Relaxed surfaces of HgZn4S5 (I-4)

Miller indices refer to the conventional cell with roughly a = 8.7 Å, c = 5.5 Å. A slab's termination, or an adsorbate's site, needn't be the most stable one. Unless it was free, the lattice is the bulk crystal's, which may come from another functional.

A (120) slab (6 Hg, 30 S and 24 Zn atoms), relaxed in r2SCAN:
60
Lattice="5.5019 0 0 0 19.387 0 0 0 24.0897" pbc="T T F"
S 3.872 0.073 6.88
S 4.22 11.426 7.024
S 4.265 15.706 7.054
S 4.134 3.89 7.18
S 4.09 7.71 7.162
Hg 3.134 13.574 7.522
Zn 3.028 17.499 7.63
Zn 3.015 2.006 7.678
Zn 3.046 5.792 7.724
Zn 3.04 9.627 7.701
Hg 5.371 0.011 8.893
Zn 5.443 7.777 9.032
Zn 5.429 11.589 9.001
Zn 5.434 3.883 9.092
S 1.22 5.83 9.082
Zn 5.427 15.522 9.054
S 1.375 2.05 9.244
S 1.306 9.683 9.176
S 1.192 13.557 9.18
S 1.384 17.358 9.183
S 3.942 11.655 10.866
S 4.192 7.881 11.05
Zn 2.656 13.62 11.03
S 4.053 15.517 10.999
S 4.172 3.74 11.096
Zn 2.695 9.682 11.091
S 3.969 19.375 11.138
Zn 2.678 1.928 11.207
Hg 2.695 5.814 11.208
Zn 2.681 17.432 11.154
Zn 5.431 0.016 12.935
Hg 5.446 11.635 12.881
Zn 5.429 15.52 12.883
Zn 5.446 7.766 12.999
S 1.441 9.568 13.04
S 1.421 13.708 12.994
S 1.218 17.46 12.952
S 1.302 1.932 13.091
Zn 5.407 3.828 13.06
S 1.191 5.793 13.224
S 4.126 15.398 14.846
S 4.134 0.091 14.907
S 3.943 3.891 14.909
S 4.057 7.766 14.914
Zn 2.676 1.926 15.036
S 3.971 11.619 15.008
Zn 2.683 13.565 14.998
Zn 2.678 5.859 15.088
Zn 2.692 9.671 15.058
Hg 2.621 17.437 15.197
Zn 0.289 7.821 16.388
Zn 0.295 11.656 16.366
Zn 0.264 15.442 16.412
Zn 0.277 19.336 16.46
Hg 0.383 3.874 16.568
S 1.339 9.738 16.928
S 1.383 13.558 16.91
S 1.514 1.742 17.036
S 1.469 6.022 17.065
S 1.121 17.375 17.21

A (312) slab (6 Hg, 30 S and 24 Zn atoms), relaxed in r2SCAN with the first 20 atoms held:
60
Lattice="6.7196 0 0 2.2148 15.8471 0 0 0 24.1393" pbc="T T F"
S 5.66 4.006 10.954
Zn 1.129 3.207 11.093
Zn 5.617 6.336 11.129
S 3.368 6.966 11.098
Hg 3.341 9.514 11.107
S 7.657 10.359 11.131
Zn 7.785 12.689 11.082
S 5.575 13.475 11.107
Zn 5.552 15.822 11.122
S 1.184 0.877 11.243
S 2.281 13.519 12.896
S 4.494 0.632 13.04
Hg 4.467 3.18 13.048
Zn 2.192 6.356 13.024
S 6.701 7.142 13.048
Zn 4.47 12.72 13.035
Zn 0.024 0.003 13.071
S 2.064 4.025 13.073
Zn 6.678 9.488 13.064
S 4.525 10.39 13.185
S 1.258 0.843 6.904
S 5.594 3.701 7.091
S 3.095 7.177 7.137
S 7.749 10.279 7.159
S 5.566 13.475 7.19
Hg 5.238 6.077 7.584
Zn 0.923 2.944 7.668
Zn 3.013 9.363 7.683
Zn 7.51 12.449 7.7
Zn 5.335 15.664 7.66
Hg 0.11 0.062 9.01
S 4.548 10.361 9.019
Zn 4.488 3.174 9.068
Zn 2.211 6.361 9.122
Zn 6.734 9.529 9.104
Zn 4.516 12.701 9.113
S 4.391 0.844 9.237
S 2.273 3.988 9.176
S 2.262 13.354 9.182
S 6.763 7.206 9.289
S 3.391 7.191 14.856
Zn 3.365 0.026 15.032
S 1.141 0.814 14.957
Zn 5.584 6.431 15.04
S 7.852 10.197 14.967
S 5.462 13.545 14.973
Zn 1.135 3.16 15.074
S 5.694 4.072 15.129
Zn 3.376 9.52 15.073
Hg 7.901 12.758 15.127
Zn 4.255 2.93 16.453
Zn 6.342 9.374 16.45
Zn 4.141 12.518 16.513
Zn 8.697 15.674 16.483
Hg 1.848 6.101 16.585
S 4.471 0.741 16.935
S 2.236 3.723 17.04
S 4.378 10.331 17.006
S 6.438 7.211 17.06
S 2.285 13.573 17.25

A (130) slab (8 Hg, 40 S and 32 Zn atoms), relaxed in r2SCAN with the first 26 atoms held:
80
Lattice="11.0037 0 0 2.7509 13.7087 0 0 0 25.1069" pbc="T T F"
Zn 2.75 13.2 10.905
Zn 8.251 13.2 10.905
S 1.375 1.371 11.183
S 6.877 1.371 11.183
Zn 5.501 3.251 11.46
Zn 11.002 3.251 11.46
S 1.261 5.176 11.856
S 6.763 5.176 11.856
Zn 5.503 7.132 12.044
Zn 11.005 7.132 12.044
S 6.992 8.923 12.246
S 12.493 8.923 12.246
Hg 5.502 10.967 12.553
Hg 11.004 10.967 12.553
S 6.992 13.011 12.861
S 12.493 13.011 12.861
Zn 2.752 1.093 13.062
Zn 8.254 1.093 13.062
S 4.012 3.05 13.251
S 9.514 3.05 13.251
Zn 2.75 4.974 13.647
Zn 8.251 4.974 13.647
S 4.126 6.854 13.924
S 9.628 6.854 13.924
Zn 2.75 8.734 14.202
Zn 8.251 8.734 14.202
S 7.076 1.969 7.167
S 1.677 2.087 7.248
S 1.32 5.83 7.592
S 6.739 5.841 7.595
Hg 10.995 0.609 7.828
Zn 5.98 3.704 7.909
Zn 11.415 3.847 8.061
S 12.475 9.51 8.325
S 6.922 9.583 8.38
Zn 5.83 7.623 8.596
Zn 11.34 7.568 8.605
S 6.936 13.376 9.003
Zn 7.965 1.638 9.139
Zn 11.249 11.155 9.124
Zn 5.893 11.416 9.191
S 12.109 13.305 9.17
Zn 2.891 1.528 9.284
S 4.264 3.427 9.489
S 9.73 3.374 9.514
Hg 8.143 5.394 9.626
Hg 2.711 5.407 9.704
S 9.686 7.449 10.138
S 4.181 7.485 10.152
Zn 2.747 9.304 10.274
Zn 8.216 9.263 10.259
S 9.491 11.223 10.525
S 3.991 11.274 10.484
S 3.984 10.671 14.616
S 9.5 10.699 14.589
Zn 8.213 12.647 14.844
Zn 2.75 12.653 14.837
S 6.943 0.738 14.965
S 1.422 0.78 14.959
Hg 5.459 2.81 15.413
Hg 10.892 2.84 15.472
S 7.013 4.794 15.617
S 1.479 4.854 15.594
Zn 5.638 6.689 15.822
S 12.122 8.632 15.943
Zn 5.88 10.509 15.91
Zn 10.721 6.605 15.966
Zn 11.261 10.786 15.988
S 6.928 8.553 16.102
Zn 3.081 0.585 16.485
Zn 8.584 0.675 16.526
S 6.917 12.338 16.725
S 12.48 12.436 16.783
Zn 3.16 4.342 17.04
Zn 8.727 4.56 17.201
Hg 2.745 7.594 17.28
S 4.052 2.346 17.495
S 9.509 2.435 17.531
S 4.426 6.105 17.854
S 9.823 6.296 17.939

A (211) slab (4 Hg, 20 S and 16 Zn atoms), relaxed in r2SCAN with the first 15 atoms held:
40
Lattice="6.7196 0 0 3.341 9.7097 0 0 0 26.3166" pbc="T T F"
Zn 2.256 5.452 10.986
S 2.31 3.199 11.6
Zn 4.463 2.291 11.662
S 7.827 9.699 12.115
Zn 3.318 8.924 12.248
S 3.19 6.65 12.763
Hg 5.593 5.817 12.908
S 5.621 3.319 13.409
Zn 1.15 2.709 13.566
S 1.193 0.39 13.86
Zn 6.723 9.345 14.155
Zn 2.211 6.184 14.831
S 6.777 7.092 14.769
S 2.234 3.882 15.285
Zn 4.444 3.107 15.418
S 6.672 5.365 6.94
S 2.427 2.368 7.364
Zn 1.865 4.584 7.609
Zn 4.268 1.535 8.336
S 7.79 8.989 8.289
Zn 5.66 5.148 8.873
Zn 2.991 8.065 8.949
S 3.367 5.82 8.97
Hg 1.145 1.965 9.43
S 5.517 2.856 9.694
Zn 6.748 8.5 10.286
S 4.495 9.201 10.264
S 6.78 6.215 10.734
S 4.351 0.838 15.967
Hg 0.126 0.181 16.124
S 3.34 7.255 16.612
Zn 5.629 6.713 16.719
S 5.798 4.3 16.981
Zn 1.256 3.39 17.391
Zn 3.011 0.115 17.645
S 1.143 1.251 18.175
Zn 8.499 6.777 18.189
Hg 4.055 4.395 18.527
S 6.539 7.774 18.583
S 1.901 4.756 19.306
